Relaxed surfaces of Ti3MnCo4 (R-3m)

Miller indices refer to the conventional cell with roughly a = 4.2 Å, c = 20.4 Å. A slab's termination, or an adsorbate's site, needn't be the most stable one. Unless it was free, the lattice is the bulk crystal's, which may come from another functional.

A (11-20) slab (20 Co, 5 Mn and 15 Ti atoms, net moment 29.3 μB), relaxed in r2SCAN:
40
Lattice="7.2279 0 0 -2.4281 6.8377 0 0 0 23.0785" pbc="T T F"
Ti 0 0 7.282
Ti 4.733 1.712 7.334
Mn 2.4 3.419 7.314
Ti 0.067 5.126 7.334
Co 2.366 0.825 7.517
Co -0.038 2.533 7.538
Co 4.838 4.305 7.538
Co 2.434 6.012 7.517
Co 6.031 0.852 9.438
Ti 1.25 1.735 9.433
Ti -1.214 3.419 9.435
Ti 3.55 5.103 9.433
Co -1.231 5.986 9.438
Mn 3.614 0 9.454
Co 3.636 2.552 9.457
Co 1.164 4.285 9.457
Ti 0 0 11.539
Co 2.379 0.84 11.539
Ti 4.747 1.689 11.539
Co -0.026 2.552 11.539
Mn 2.4 3.419 11.539
Co 4.826 4.286 11.539
Ti 0.053 5.149 11.539
Co 2.42 5.998 11.539
Mn 3.614 0 13.624
Co 6.031 0.852 13.641
Ti 1.25 1.735 13.645
Co 3.636 2.552 13.622
Ti -1.214 3.419 13.644
Co 1.164 4.285 13.622
Ti 3.55 5.103 13.645
Co -1.231 5.986 13.641
Co -0.038 2.533 15.54
Co 4.838 4.305 15.54
Co 2.366 0.825 15.561
Co 2.434 6.012 15.561
Ti 4.733 1.712 15.744
Ti 0.067 5.126 15.744
Ti 0 0 15.797
Mn 2.4 3.419 15.765

A (0001) slab (8 Co, 2 Mn and 6 Ti atoms, net moment 14 μB), relaxed in r2SCAN with the first 6 atoms held:
16
Lattice="4.1893 0 0 -2.0946 3.628 0 0 0 27.3846" pbc="T T F"
Co 0 2.419 11.561
Ti 0 0 12.392
Co 2.095 1.209 13.223
Ti 0 2.419 14.161
Co 0 0 14.919
Mn 2.095 1.209 15.798
Ti 0 0 7.457
Co 2.095 1.209 8.212
Mn 0 2.419 8.914
Co 0 0 9.816
Ti 2.095 1.209 10.636
Co 0 2.419 16.7
Ti 0 0 17.443
Co 2.095 1.209 18.364
Ti 0 2.419 19.159
Co 0 0 19.792

A (01-15) slab (32 Co, 8 Mn and 24 Ti atoms, net moment 51.2 μB), relaxed in r2SCAN with the first 24 atoms held:
64
Lattice="4.1893 0 0 0 18.216 0 0 0 25.5526" pbc="T T F"
Co 0 4.749 11.05
Co 2.095 13.857 11.05
Ti 2.095 3.244 11.332
Ti 0 12.352 11.332
Co 0 1.875 11.733
Co 2.095 10.983 11.733
Mn 2.095 0.415 12.054
Mn 0 9.523 12.054
Co 2.095 8.063 12.375
Co 0 17.171 12.375
Ti 0 6.693 12.776
Ti 2.095 15.801 12.776
Co 2.095 5.189 13.058
Co 0 14.297 13.058
Ti 0 3.764 13.411
Ti 2.095 12.872 13.411
Co 2.095 2.34 13.763
Co 0 11.448 13.763
Ti 0 0.836 14.045
Ti 2.095 9.944 14.045
Co 0 8.574 14.446
Co 2.095 17.682 14.446
Mn 2.095 7.114 14.767
Mn 0 16.222 14.767
Ti 0 11.521 7.521
Co 2.095 10.057 7.837
Co 0 0.809 7.881
Ti 0 8.535 7.913
Ti 2.095 17.59 8.012
Co 2.095 7.209 8.515
Co 0 16.255 8.526
Ti 0 5.671 8.602
Ti 2.095 14.706 8.577
Co 2.095 4.287 9.133
Co 0 13.401 9.106
Mn 2.095 11.977 9.316
Mn 0 2.825 9.364
Co 2.095 1.352 9.614
Co 0 10.479 9.634
Ti 2.095 9.095 10.054
Ti 0 18.208 10.056
Co 0 7.607 10.331
Co 2.095 16.692 10.322
Ti 2.095 6.162 10.678
Ti 0 15.28 10.699
Co 0 5.705 15.071
Co 2.095 14.779 15.082
Ti 2.095 4.291 15.499
Ti 0 13.389 15.492
Co 0 2.762 15.756
Co 2.095 11.884 15.759
Ti 2.095 1.378 16.154
Ti 0 10.453 16.162
Co 0 18.101 16.294
Co 2.095 9.051 16.371
Ti 0 7.606 16.785
Ti 2.095 16.64 16.771
Co 2.095 6.181 17.033
Co 0 15.249 17.017
Mn 0 4.755 17.401
Mn 2.095 13.811 17.519
Co 0 12.321 17.643
Co 2.095 3.389 17.656
Ti 2.095 11.003 18.06
